Relaxed point defects in BiFeBr4 (P4/nnc)

Each is one defect in a periodic cell, named by the atoms that it adds and removes. Nearby atoms may have rearranged, and its site needn't be the most stable one. Unless it was free, the lattice is the bulk crystal's, which may come from another functional.

One Bi vacancy (Bi11Br48Fe12), relaxed in r2SCAN:
71
Lattice="7.9127 7.9127 0 -15.8255 -7.9127 -13.0766 -7.9127 7.9127 13.0766" pbc="T T T"
Br -10.278 -1.083 -11.514
Bi -11.875 -3.952 -8.113
Br -9.277 -2.667 -8.134
Br -13.153 -1.344 -8.142
Br -10.607 1.358 -8.129
Br -6.56 2.68 -8.121
Fe -7.928 -3.941 -6.554
Fe -15.821 -3.956 -6.543
Fe -11.882 0.007 -6.546
Br -14.485 -2.663 -4.958
Br -6.565 -2.683 -4.956
Br -18.52 -1.35 -4.964
Br -10.598 -1.337 -4.955
Br -5.212 1.349 -4.951
Br -13.166 1.35 -4.956
Br -9.26 2.679 -4.958
Br -1.364 2.694 -4.969
Bi -11.88 3.956 -4.981
Bi -3.954 3.964 -4.974
Bi -15.862 0.024 -1.573
Bi -7.878 -0.017 -1.576
Br -2.371 1.093 -1.588
Br -18.467 1.246 -1.567
Br -10.514 1.263 -1.598
Br 1.086 2.367 -1.591
Br -14.619 2.624 -1.578
Br -6.623 2.625 -1.582
Br -9.206 5.297 -1.58
Br -1.208 5.295 -1.582
Br -5.315 6.657 -1.595
Br 2.64 6.675 -1.568
Br -13.455 6.828 -1.586
Fe -19.904 0.007 -0.008
Fe -11.87 0.004 -0.014
Fe -3.835 0.003 -0.011
Fe 0 3.838 -0.017
Fe -7.914 3.96 -0.007
Fe -15.829 4.08 -0.014
Br -17.069 2.646 1.546
Br 1.24 5.273 1.543
Bi 0.019 7.879 1.55
Br -21.377 1.091 1.565
Br -5.292 1.21 1.555
Br -13.203 1.298 1.56
Br -1.095 2.378 1.558
Br -9.176 2.602 1.572
Br -6.654 5.317 1.574
Br -14.736 5.544 1.559
Br -2.623 6.621 1.557
Br -10.536 6.712 1.559
Bi -7.933 7.953 1.553
Bi -11.867 3.964 4.95
Br -9.255 5.233 4.93
Br -1.354 5.223 4.938
Br -13.136 6.555 4.944
Br -5.238 6.569 4.932
Br -10.6 9.267 4.931
Br -2.668 9.258 4.933
Br -6.569 10.618 4.926
Br 1.345 10.579 4.931
Bi -3.961 3.95 4.955
Fe -7.911 3.949 6.521
Fe -11.858 7.904 6.529
Fe -3.961 7.921 6.517
Br -6.558 5.223 8.104
Br -10.586 6.553 8.109
Br -5.237 9.27 8.096
Br -1.349 10.591 8.117
Bi -3.957 11.868 8.089
Br -1.086 13.465 11.487
Bi -7.913 7.914 13.059
